Relaxed structures from a DFT study of interstitial O in amorphous In-Ga-Zn oxide (In:Ga:Zn = 3:1:1)

They can include metastable forms and reference structures, such as a clean host or a free molecule. Learned potentials proposed many of the starting structures, and made any amorphous part.

A periodic cell (Ga14In42O99Zn14), relaxed in r2SCAN:
169
Lattice="12.9744 0 0 0 12.9744 0 0 0 12.9744" pbc="T T T"
Ga 10.731 7.394 0.018
Ga 12.03 4.264 0.109
O 9.026 6.634 0.051
O 3.041 7.803 0.098
O 1.721 0.75 0.252
O 4.799 0.483 0.501
In 3.392 1.982 0.516
O 10.142 4.217 0.509
In 1.155 6.891 0.488
O 7.944 1.511 0.615
O 5.189 3.236 0.593
O 12.076 2.503 0.895
In 10.544 11.645 0.905
In 9.97 2.124 1.139
O 0.373 5.05 1.118
In 0.938 12.041 1.124
O 12.373 10.548 1.151
O 5.911 7.479 1.26
Zn 5.046 5.13 1.36
O 2.46 10.695 1.368
In 6.294 9.61 1.459
O 11.674 7.336 1.596
Zn 9.025 5.301 1.715
In 6.961 2.917 1.779
O 6.989 5.019 1.822
Zn 3.864 7.576 1.865
O 9.404 10.411 2.113
O 10.215 0.265 2.239
O 6.755 11.589 2.212
O 3.493 5.69 2.301
O 1.314 7.721 2.441
In 5.272 12.931 2.393
O 2.845 2.31 2.473
In 12.661 9.018 2.584
Zn 12.26 5.737 2.657
O 4.385 9.269 2.701
O 8.887 3.072 2.763
Zn 6.949 6.83 2.916
O 0.452 12.875 3.025
O 8.972 6.682 3.054
O 5.882 1.771 3.156
In 2.433 4.151 3.235
Ga 3.038 10.479 3.157
In 8.562 12.041 3.22
O 7.101 8.901 3.293
O 3.544 12.326 3.375
Zn 11.621 0.464 3.628
In 9.213 8.851 3.612
In 2.056 0.938 3.888
O 11.127 4.745 3.885
O 1.263 10.099 3.86
O 0.79 5.208 3.966
O 11.333 8.65 4.134
Zn 1.634 6.903 4.18
Zn 5.272 8.682 4.399
O 11.523 11.758 4.648
O 8.442 0.554 4.668
Ga 5.151 2.45 4.667
O 4.107 3.981 4.693
O 6.015 6.748 4.663
In 9.188 2.531 4.767
O 1.403 2.752 4.809
O 8.911 10.65 4.814
O 11.28 1.93 4.902
In 9.77 5.965 4.88
O 3.331 7.496 4.928
Ga 0.303 11.366 4.899
In 12.531 3.761 5.087
O 3.75 10.302 5.135
O 3.813 1.331 5.281
Zn 4.183 12.351 5.366
O 8.992 7.827 5.539
In 4.357 5.834 5.631
O 1.524 12.568 5.587
O 8.582 4.41 5.705
O 6.575 2.534 5.825
In 2.141 9.087 5.846
Zn 7.353 10.542 5.857
O 6.021 11.967 5.854
O 0.795 7.415 6.047
In 11.831 8.287 6.113
O 6.184 9.06 6.29
In 10.239 11.335 6.289
In 7.236 7.249 6.403
O 0.309 10.106 6.362
In 7.377 0.555 6.512
In 2.773 2.857 6.461
O 11.127 6.33 6.489
Ga 7.087 4.052 6.749
O 2.626 5.024 6.848
O 9.236 1.819 7.022
In 11.409 1.407 7.099
O 12.294 3.318 7.114
O 5.957 5.562 7.091
In 4.786 10.335 7.157
O 8.372 11.704 7.306
Ga 1.963 12.719 7.376
Zn 1.126 6.181 7.537
O 10.839 9.611 7.469
O 3.748 12.197 7.453
O 11.607 12.382 7.468
O 3.163 9.176 7.646
O 1.721 1.521 7.666
O 4.377 3.343 7.834
O 8.167 6.623 8.205
In 10.247 6.222 8.342
O 6.365 0.781 8.388
In 12.624 10.607 8.358
O 7.244 3.572 8.541
Ga 3.364 4.807 8.63
O 12.711 5.728 8.834
O 1.348 11.718 8.814
Ga 5.552 2.43 9.027
In 9.148 2.528 9.043
O 2.709 6.644 8.986
O 5.768 10.68 9.039
Ga 2.415 8.503 9.132
In 12.324 3.677 9.204
O 11.239 1.782 9.254
O 0.597 8.777 9.261
Zn 10.041 9.339 9.264
In 7.662 11.838 9.27
In 4.72 12.605 9.323
O 1.841 3.864 9.406
In 6.643 5.706 9.353
Zn 2.262 1.934 9.5
O 10.206 4.434 9.46
O 4.066 1.494 9.796
O 10.743 7.645 9.754
O 8.762 0.522 9.924
O 4.66 4.982 9.982
O 8.428 10.023 10.051
O 11.399 10.925 10.11
In 12.718 7.093 10.41
O 0.97 0.908 10.539
O 5.901 7.463 10.572
O 3.489 8.873 10.601
Ga 1.722 12.22 10.592
In 10.64 12.924 10.697
O 6.155 2.706 10.847
In 5.811 9.505 10.815
O 3.492 11.817 10.858
O 6.383 12.456 10.975
O 7.588 5.325 11.145
Ga 1.694 4.262 11.219
In 3.791 6.788 11.175
O 9.136 2.704 11.298
O 12.93 3.566 11.435
In 9.548 4.946 11.524
O 1.692 6.048 11.501
In 7.43 1.189 11.639
Ga 5.005 3.882 11.723
O 10.213 1.853 11.878
O 3.114 3.38 11.948
O 11.476 5.912 11.939
Ga 8.848 10.003 11.882
In 12.286 10.1 11.873
O 1.188 10.992 11.877
O 0.069 8.194 12.172
O 9.313 11.758 12.189
Zn 4.889 12.113 12.223
In 0.025 1.52 12.298
O 5.037 5.625 12.436
O 10.429 9.139 12.361
O 11.907 12.659 12.445
In 6.948 6.862 12.486
O 7.344 9.153 12.479
In 2.895 9.819 12.468
O 4.981 10.218 12.679

A periodic cell (Ga14In42O99Zn14), relaxed in HSE06:
169
Lattice="12.9744 0 0 0 12.9744 0 0 0 12.9744" pbc="T T T"
O 9.004 6.647 0.039
Ga 10.713 7.398 0.005
Ga 12.008 4.268 0.081
O 3.025 7.814 0.114
O 1.687 0.765 0.287
O 4.733 0.45 0.532
In 3.374 1.979 0.527
O 10.12 4.225 0.492
In 1.149 6.898 0.469
O 7.939 1.548 0.576
O 5.189 3.215 0.587
O 12.049 2.511 0.859
In 10.55 11.639 0.921
In 9.962 2.127 1.127
O 0.329 5.082 1.08
In 0.944 12.043 1.144
O 5.932 7.483 1.245
O 12.379 10.552 1.152
Zn 5.059 5.107 1.35
O 2.458 10.702 1.373
In 6.296 9.612 1.457
O 11.605 7.356 1.602
Zn 9.002 5.337 1.686
In 6.966 2.907 1.786
Zn 3.901 7.557 1.849
O 6.984 4.995 1.855
O 9.431 10.415 2.146
O 10.214 0.262 2.23
O 6.761 11.593 2.215
O 3.514 5.676 2.305
O 1.219 7.68 2.441
In 5.274 12.922 2.398
O 2.842 2.305 2.481
Zn 12.279 5.755 2.649
In 12.614 9.011 2.582
O 4.383 9.264 2.692
O 8.89 3.027 2.762
Zn 6.951 6.836 2.926
O 0.475 12.875 3.036
O 8.966 6.679 3.068
O 5.88 1.762 3.15
Ga 3.038 10.47 3.159
In 8.566 12.026 3.233
In 2.477 4.139 3.254
O 7.103 8.911 3.279
O 3.566 12.309 3.395
Zn 11.627 0.448 3.627
In 9.203 8.847 3.632
In 2.074 0.93 3.9
O 11.163 4.781 3.917
O 0.825 5.166 3.95
O 1.273 10.083 3.864
Zn 1.611 6.89 4.18
O 11.322 8.658 4.154
Zn 5.271 8.711 4.406
O 8.449 0.541 4.672
Ga 5.164 2.435 4.67
O 4.136 3.975 4.692
O 5.987 6.782 4.664
O 11.548 11.748 4.654
In 9.198 2.511 4.758
O 1.425 2.732 4.826
O 8.915 10.649 4.833
O 11.283 1.929 4.895
In 9.768 5.958 4.887
O 3.302 7.469 4.939
Ga 0.324 11.351 4.907
In 12.552 3.737 5.067
O 3.772 10.265 5.147
O 3.825 1.327 5.285
Zn 4.196 12.334 5.379
O 8.952 7.801 5.53
In 4.356 5.827 5.62
O 1.55 12.55 5.59
O 8.591 4.387 5.687
O 6.581 2.517 5.829
In 2.151 9.068 5.855
Zn 7.369 10.552 5.904
O 6.033 11.97 5.878
O 0.783 7.413 6.051
In 11.84 8.292 6.121
O 6.195 9.07 6.324
In 10.254 11.348 6.284
In 7.207 7.248 6.399
O 0.333 10.099 6.37
In 7.389 0.552 6.515
In 2.79 2.848 6.469
O 11.081 6.373 6.518
Ga 7.101 4.039 6.739
O 2.645 5.01 6.846
O 9.244 1.817 7.02
In 11.409 1.422 7.099
O 12.311 3.317 7.093
O 5.963 5.541 7.055
In 4.783 10.318 7.179
O 8.393 11.721 7.322
O 11.621 12.4 7.442
Ga 1.978 12.713 7.377
Zn 1.146 6.18 7.543
O 10.86 9.636 7.456
O 3.757 12.172 7.464
O 1.76 1.512 7.668
O 3.156 9.175 7.659
O 4.384 3.341 7.84
O 8.117 6.632 8.204
In 10.18 6.242 8.34
O 6.377 0.776 8.388
In 12.632 10.625 8.351
O 7.258 3.569 8.531
Ga 3.366 4.805 8.63
O 1.343 11.729 8.814
O 12.735 5.724 8.851
Ga 5.556 2.424 9.018
In 9.165 2.528 9.029
O 2.704 6.647 8.969
Ga 2.407 8.495 9.142
O 5.77 10.681 9.061
O 11.242 1.823 9.232
In 12.299 3.703 9.181
O 0.592 8.784 9.267
Zn 10.064 9.373 9.255
In 7.658 11.853 9.274
In 4.726 12.606 9.318
O 1.863 3.863 9.411
O 10.185 4.457 9.442
In 6.629 5.691 9.351
Zn 2.271 1.934 9.507
O 10.729 7.656 9.718
O 4.081 1.485 9.783
O 8.773 0.522 9.929
O 4.66 5.004 9.975
O 8.459 10.065 10.046
O 11.423 10.937 10.116
In 12.678 7.107 10.387
O 1 0.902 10.565
O 5.887 7.473 10.586
O 3.474 8.858 10.618
Ga 1.727 12.208 10.593
In 10.607 12.898 10.745
O 6.148 2.731 10.833
In 5.777 9.503 10.822
O 3.499 11.818 10.844
O 6.39 12.495 10.973
O 7.594 5.357 11.127
Ga 1.691 4.263 11.214
In 3.789 6.784 11.187
O 9.157 2.702 11.273
O 12.929 3.57 11.423
In 9.532 4.945 11.515
O 1.728 6.041 11.513
In 7.425 1.23 11.612
Ga 4.987 3.875 11.728
O 10.194 1.865 11.858
O 11.437 5.918 11.913
Ga 8.848 10.006 11.873
In 12.295 10.095 11.875
O 1.197 10.976 11.876
O 3.106 3.369 11.956
O 0.041 8.174 12.157
O 9.325 11.747 12.216
Zn 4.898 12.129 12.208
In 0.02 1.52 12.292
O 10.43 9.142 12.342
O 5.04 5.619 12.429
O 11.899 12.665 12.445
In 6.943 6.882 12.461
O 7.334 9.175 12.463
In 2.9 9.822 12.486
O 4.976 10.227 12.677

A periodic cell (Ga14In42O99Zn14, charge -1, net moment 1 μB), relaxed in r2SCAN:
169
Lattice="12.9744 0 0 0 12.9744 0 0 0 12.9744" pbc="T T T"
Ga 10.701 7.35 0.048
Ga 12.046 4.247 0.128
O 9.008 6.596 0.112
O 3.06 7.803 0.103
O 1.627 0.787 0.243
O 4.711 0.451 0.517
In 3.327 1.963 0.491
O 10.156 4.184 0.479
In 1.162 6.897 0.475
O 7.963 1.505 0.58
O 5.168 3.208 0.59
O 12.127 2.527 1.009
In 10.572 11.561 0.982
In 10.001 2.081 1.074
O 0.405 5.051 1.108
In 0.884 12.04 1.09
O 12.392 10.446 1.236
O 5.912 7.475 1.273
Zn 5.047 5.1 1.364
O 2.449 10.729 1.359
In 6.294 9.607 1.468
O 11.7 7.3 1.596
Zn 9.027 5.233 1.746
In 6.968 2.892 1.752
O 6.976 4.991 1.842
Zn 3.861 7.562 1.878
O 9.346 10.376 2.129
O 10.205 0.232 2.245
O 6.736 11.597 2.215
O 3.504 5.676 2.308
O 1.357 7.701 2.443
In 5.251 12.94 2.391
O 2.872 2.287 2.474
Zn 12.272 5.706 2.642
In 12.682 8.953 2.634
O 8.906 3.068 2.725
O 4.374 9.273 2.686
Zn 6.947 6.819 2.918
O 0.453 12.83 3.047
O 8.963 6.667 3.059
Ga 3.03 10.484 3.135
O 5.904 1.761 3.159
In 2.436 4.131 3.215
In 8.539 12.045 3.227
O 7.079 8.905 3.311
O 3.546 12.317 3.394
Zn 11.615 0.46 3.622
In 9.191 8.846 3.634
In 2.058 0.921 3.878
O 11.122 4.75 3.878
O 0.799 5.198 3.95
O 1.289 10.077 3.884
O 11.317 8.614 4.15
Zn 1.646 6.886 4.19
Zn 5.256 8.705 4.407
O 11.519 11.743 4.635
O 8.456 0.563 4.674
Ga 5.151 2.45 4.658
In 9.194 2.546 4.742
O 4.105 3.978 4.68
O 5.997 6.76 4.654
O 1.408 2.738 4.782
O 8.908 10.662 4.826
O 11.281 1.928 4.891
In 9.784 5.984 4.885
O 3.333 7.5 4.935
Ga 0.308 11.376 4.875
In 12.54 3.753 5.051
O 3.789 10.29 5.142
O 3.815 1.333 5.28
Zn 4.2 12.352 5.369
O 8.974 7.833 5.546
In 4.348 5.827 5.624
O 1.54 12.556 5.583
O 8.579 4.425 5.683
O 6.573 2.546 5.814
In 2.148 9.102 5.841
Zn 7.359 10.558 5.888
O 6.04 11.995 5.86
O 0.795 7.43 6.024
In 11.84 8.315 6.132
O 6.19 9.078 6.314
In 10.242 11.37 6.29
In 7.213 7.255 6.393
O 0.305 10.118 6.356
In 7.394 0.583 6.525
In 2.757 2.859 6.453
O 11.118 6.368 6.501
Ga 7.09 4.063 6.738
O 2.599 5.026 6.826
O 9.231 1.848 7.021
In 11.425 1.449 7.1
O 12.335 3.363 7.065
O 5.946 5.57 7.072
In 4.784 10.344 7.173
O 8.376 11.718 7.32
O 3.759 12.209 7.449
Ga 1.97 12.721 7.374
Zn 1.123 6.211 7.524
O 10.836 9.646 7.471
O 11.627 12.41 7.451
O 1.695 1.522 7.649
O 3.149 9.203 7.653
O 4.357 3.378 7.81
O 8.131 6.657 8.2
In 10.205 6.275 8.338
O 6.365 0.816 8.391
In 12.632 10.633 8.356
O 7.218 3.602 8.527
Ga 3.327 4.822 8.622
O 12.725 5.775 8.829
O 1.366 11.723 8.814
O 2.689 6.662 8.944
Ga 5.522 2.464 9.004
In 9.184 2.557 9.059
Ga 2.398 8.514 9.133
O 5.773 10.703 9.054
O 11.272 1.883 9.191
In 12.321 3.737 9.166
O 0.579 8.785 9.228
In 6.619 5.703 9.343
Zn 10.046 9.38 9.267
In 7.665 11.854 9.287
In 4.727 12.641 9.323
O 1.811 3.868 9.404
O 10.225 4.501 9.427
Zn 2.184 1.925 9.504
O 4.012 1.52 9.731
O 10.729 7.682 9.748
O 8.825 0.491 9.912
O 4.62 5.009 9.976
O 8.43 10.034 10.075
O 11.409 10.906 10.126
In 12.689 7.118 10.412
O 0.92 0.883 10.554
O 5.872 7.469 10.572
O 3.481 8.877 10.597
Ga 1.733 12.224 10.603
O 6.077 2.725 10.825
In 5.804 9.501 10.81
In 10.607 12.8 10.797
O 3.514 11.856 10.857
O 6.405 12.536 10.969
O 7.604 5.418 11.116
O 8.921 2.857 11.153
Ga 1.665 4.261 11.225
In 3.791 6.791 11.178
O 12.913 3.578 11.454
In 9.538 4.903 11.505
O 1.713 6.048 11.495
In 7.487 1.296 11.569
Ga 4.962 3.882 11.731
O 1.233 10.94 11.836
O 3.09 3.384 11.947
O 11.463 5.928 11.94
Ga 8.862 9.956 11.904
In 12.305 10.103 11.925
O 10.61 1.553 11.984
O 0.131 8.209 12.15
Zn 4.941 12.132 12.206
In 12.844 1.495 12.286
O 9.345 11.691 12.253
O 5.039 5.618 12.443
O 10.444 9.097 12.384
In 6.948 6.863 12.497
O 7.343 9.13 12.487
In 2.913 9.819 12.481
O 12.05 12.406 12.576
O 4.999 10.232 12.673

A periodic cell (Ga14In42O99Zn14, charge -1, net moment 1 μB), relaxed in HSE06:
169
Lattice="12.9744 0 0 0 12.9744 0 0 0 12.9744" pbc="T T T"
Ga 10.68 7.352 0.04
Ga 12.024 4.246 0.1
O 8.981 6.615 0.108
O 3.048 7.816 0.116
O 1.59 0.803 0.264
O 4.641 0.414 0.545
O 7.963 1.548 0.542
In 3.305 1.954 0.498
O 10.135 4.193 0.462
In 1.161 6.9 0.456
O 5.168 3.184 0.586
O 12.095 2.526 0.966
In 10.577 11.547 1.011
In 9.992 2.085 1.069
O 0.354 5.084 1.069
In 0.88 12.051 1.101
O 12.395 10.447 1.24
O 5.927 7.477 1.26
Zn 5.057 5.077 1.351
O 2.434 10.74 1.363
In 6.291 9.61 1.466
O 11.628 7.319 1.606
Zn 9.002 5.271 1.715
In 6.973 2.882 1.76
O 6.97 4.967 1.875
Zn 3.898 7.544 1.86
O 10.202 0.225 2.242
O 9.372 10.373 2.174
O 6.743 11.601 2.216
O 3.52 5.662 2.307
O 1.267 7.667 2.438
In 5.252 12.93 2.39
O 2.862 2.28 2.475
Zn 12.283 5.725 2.631
In 12.634 8.945 2.632
O 8.908 3.024 2.727
O 4.366 9.274 2.676
Zn 6.946 6.825 2.926
O 8.954 6.664 3.077
Ga 3.023 10.479 3.131
O 0.473 12.834 3.052
O 5.899 1.75 3.15
In 2.48 4.118 3.232
In 8.54 12.028 3.245
O 7.078 8.918 3.298
O 3.567 12.3 3.412
Zn 11.621 0.444 3.621
In 9.178 8.84 3.661
In 2.074 0.912 3.888
O 11.154 4.786 3.905
O 0.832 5.159 3.926
O 1.299 10.062 3.891
Zn 1.622 6.875 4.184
O 11.306 8.624 4.174
Zn 5.257 8.737 4.409
O 11.543 11.735 4.644
O 8.464 0.552 4.679
Ga 5.164 2.434 4.661
In 9.204 2.526 4.733
O 4.133 3.972 4.676
O 5.965 6.798 4.652
O 1.433 2.721 4.793
O 11.285 1.931 4.88
In 9.781 5.976 4.893
O 3.301 7.472 4.943
O 8.911 10.66 4.851
Ga 0.327 11.361 4.887
In 12.563 3.736 5.02
O 3.809 10.258 5.158
O 3.826 1.329 5.282
Zn 4.217 12.338 5.38
O 8.932 7.804 5.542
In 4.347 5.821 5.61
O 1.56 12.543 5.585
O 8.59 4.4 5.668
O 6.581 2.529 5.815
In 2.157 9.083 5.845
Zn 7.373 10.571 5.938
O 6.054 12.003 5.88
O 0.783 7.429 6.026
In 11.848 8.319 6.143
O 6.199 9.091 6.349
In 10.256 11.387 6.288
In 7.175 7.256 6.388
O 0.329 10.112 6.366
In 7.409 0.582 6.53
In 2.773 2.851 6.458
O 11.07 6.41 6.531
Ga 7.101 4.049 6.726
O 2.624 5.015 6.827
O 9.243 1.845 7.019
O 12.367 3.373 7.028
O 5.95 5.546 7.029
In 11.438 1.47 7.088
In 4.777 10.326 7.195
O 8.396 11.734 7.338
O 11.642 12.433 7.426
Ga 1.985 12.717 7.372
Zn 1.152 6.215 7.524
O 10.858 9.674 7.46
O 3.767 12.187 7.459
O 1.734 1.514 7.649
O 3.14 9.197 7.663
O 4.364 3.372 7.813
O 8.067 6.675 8.202
In 10.119 6.305 8.331
In 12.639 10.652 8.349
O 6.378 0.814 8.391
O 7.233 3.603 8.516
Ga 3.335 4.816 8.623
O 12.77 5.785 8.848
O 1.361 11.734 8.811
O 2.704 6.665 8.942
Ga 5.531 2.461 8.998
In 9.218 2.557 9.042
O 11.294 1.957 9.145
In 12.31 3.784 9.12
Ga 2.391 8.507 9.146
O 5.772 10.703 9.076
O 0.577 8.795 9.235
In 6.608 5.678 9.345
Zn 10.07 9.419 9.261
In 7.66 11.867 9.293
In 4.735 12.647 9.314
O 1.832 3.868 9.409
O 10.208 4.536 9.399
Zn 2.197 1.926 9.508
O 4.03 1.515 9.723
O 10.71 7.696 9.706
O 8.846 0.479 9.918
O 4.629 5.016 9.967
O 8.468 10.082 10.077
O 11.432 10.909 10.138
In 12.638 7.141 10.389
O 0.946 0.876 10.571
O 5.854 7.476 10.589
O 3.468 8.869 10.615
Ga 1.738 12.212 10.601
O 6.086 2.751 10.812
In 5.747 9.497 10.816
O 3.521 11.862 10.839
In 10.555 12.732 10.87
O 6.412 12.578 10.964
O 8.973 2.845 11.124
O 7.62 5.452 11.097
Ga 1.664 4.257 11.223
In 3.791 6.783 11.185
O 12.912 3.584 11.446
In 7.497 1.335 11.539
In 9.53 4.899 11.487
O 1.76 6.033 11.518
Ga 4.949 3.866 11.738
O 1.24 10.93 11.836
O 3.085 3.364 11.949
O 11.421 5.942 11.911
Ga 8.854 9.945 11.903
In 12.315 10.099 11.938
O 10.586 1.542 11.959
O 0.107 8.19 12.136
Zn 4.95 12.154 12.189
In 12.832 1.493 12.263
O 9.333 11.667 12.308
O 5.045 5.606 12.434
O 10.443 9.096 12.365
In 6.941 6.881 12.473
O 7.323 9.143 12.473
In 2.914 9.824 12.503
O 12.032 12.399 12.581
O 4.989 10.246 12.672

A periodic cell (Ga14In42O99Zn14, charge -2), relaxed in r2SCAN:
169
Lattice="12.9744 0 0 0 12.9744 0 0 0 12.9744" pbc="T T T"
Ga 12.061 4.238 0.029
O 3.106 7.849 0.057
O 1.575 0.744 0.277
In 3.346 1.901 0.477
O 5.194 3.066 0.527
O 4.476 0.217 0.579
O 8.081 1.613 0.612
O 10.236 4.269 0.562
In 1.361 6.758 0.551
O 11.958 2.397 0.692
In 10.444 11.719 0.738
O 0.341 4.998 1.135
O 12.343 10.697 1.083
O 7.388 5.069 1.169
In 9.963 2.248 1.308
In 1.009 12.04 1.263
Zn 4.803 4.817 1.444
O 2.439 10.616 1.374
Zn 9.257 5.638 1.541
O 6.008 7.417 1.469
In 6.352 9.572 1.515
O 11.435 7.349 1.637
Zn 4.048 7.505 1.75
In 7.005 3.034 1.787
O 3.16 5.716 2.031
O 9.518 10.409 2.14
O 6.839 11.602 2.143
O 10.278 0.26 2.221
O 2.816 2.356 2.42
O 1.1 7.703 2.407
In 5.297 12.878 2.393
In 12.519 9.059 2.459
Zn 12.253 5.824 2.619
O 4.37 9.234 2.66
O 8.871 3.059 2.898
Zn 6.814 6.127 2.922
O 6.055 1.604 3.117
O 5.812 4.25 3.128
O 8.803 6.691 3.082
O 0.449 12.857 3.142
In 2.317 4.166 3.223
Ga 3.044 10.452 3.178
In 8.639 12.05 3.21
O 3.523 12.306 3.347
O 7.043 9.212 3.517
In 9.175 8.833 3.593
Zn 11.581 0.478 3.684
O 11.117 4.799 3.826
O 1.21 10.118 3.808
In 2.124 0.971 3.893
O 0.748 5.269 4.004
Zn 1.613 6.977 4.11
O 11.301 8.746 4.094
Ga 5.261 2.772 4.318
Zn 5.191 8.548 4.345
O 6.018 6.73 4.654
O 8.527 0.488 4.754
O 1.342 2.742 4.772
O 3.848 4.033 4.792
In 9.751 5.954 4.849
O 8.959 10.664 4.841
O 11.228 1.984 4.901
In 9.056 2.536 4.877
O 3.318 7.494 4.883
Ga 0.342 11.423 4.871
In 12.489 3.786 5.042
O 11.571 11.968 4.962
O 3.933 1.441 5.104
O 3.729 10.316 5.098
Zn 7.087 10.398 5.146
Zn 4.215 12.454 5.331
O 9.04 7.825 5.54
O 1.626 12.556 5.588
O 6.599 2.607 5.689
In 4.341 5.85 5.665
O 8.588 4.483 5.787
In 2.171 9.115 5.849
O 6.027 11.892 5.78
O 0.77 7.486 5.966
In 11.777 8.319 6.038
O 6.136 9.025 6.25
O 0.341 10.134 6.339
In 2.866 2.867 6.379
In 7.25 7.282 6.389
In 10.142 11.357 6.418
In 7.34 0.491 6.51
O 11.168 6.337 6.456
Ga 7.029 4.069 6.728
O 2.608 5.114 6.918
In 11.399 1.448 7.037
O 9.261 1.881 7.065
O 12.344 3.346 7.066
O 5.95 5.616 7.101
In 4.893 10.381 7.157
Zn 0.991 6.112 7.301
O 8.389 11.816 7.431
O 3.847 12.235 7.444
Ga 2.052 12.719 7.369
O 10.865 9.603 7.47
O 1.794 1.53 7.597
O 3.242 9.189 7.625
O 4.393 3.397 7.803
O 11.466 12.451 7.81
O 8.169 6.717 8.213
O 6.379 0.863 8.346
In 10.23 6.282 8.299
In 12.742 10.44 8.336
O 7.229 3.623 8.514
Ga 3.388 4.827 8.661
O 12.831 5.764 8.776
O 1.403 11.676 8.763
Ga 5.573 2.494 9.03
In 9.175 2.61 9.079
In 12.378 3.754 9.147
Ga 2.582 8.477 9.138
O 5.829 10.704 9.094
O 11.372 1.874 9.213
O 3.001 6.661 9.166
O 0.754 8.709 9.295
Zn 10.076 9.309 9.331
In 4.827 12.657 9.342
Zn 2.272 1.94 9.442
O 1.859 3.868 9.402
O 10.29 4.497 9.35
In 6.659 5.718 9.351
In 7.773 11.813 9.396
O 10.868 7.638 9.722
O 4.072 1.524 9.75
O 9 0.458 9.918
O 4.723 4.854 10.023
O 11.494 10.728 10.021
In 11.013 12.856 9.981
O 8.419 9.921 10.12
In 12.83 7.043 10.411
O 1.016 0.827 10.455
Ga 1.825 12.164 10.542
O 5.9 7.385 10.607
O 3.6 8.939 10.614
O 6.191 2.656 10.841
In 5.885 9.416 10.822
O 3.588 11.847 10.877
O 6.494 12.643 10.942
O 7.593 5.32 11.11
O 9.219 2.789 11.166
Ga 1.719 4.217 11.221
In 3.874 6.764 11.195
O 0 3.484 11.395
In 9.543 4.857 11.498
O 1.703 6.011 11.523
In 7.724 1.33 11.583
Ga 5.05 3.827 11.723
O 11.58 5.796 11.829
O 1.241 10.955 11.819
O 3.112 3.327 11.95
In 12.339 10.104 11.869
Ga 8.798 9.901 11.983
O 11.663 12.676 12.039
In 12.925 1.399 12.152
Zn 5.141 12.144 12.196
O 12.91 8.089 12.29
O 10.48 9.211 12.342
O 8.937 11.671 12.354
In 3.021 9.901 12.457
O 4.981 5.552 12.553
In 6.995 6.645 12.649
O 7.342 8.962 12.57
O 5.105 10.244 12.683
O 9.22 6.706 12.778
Ga 10.948 7.415 12.817
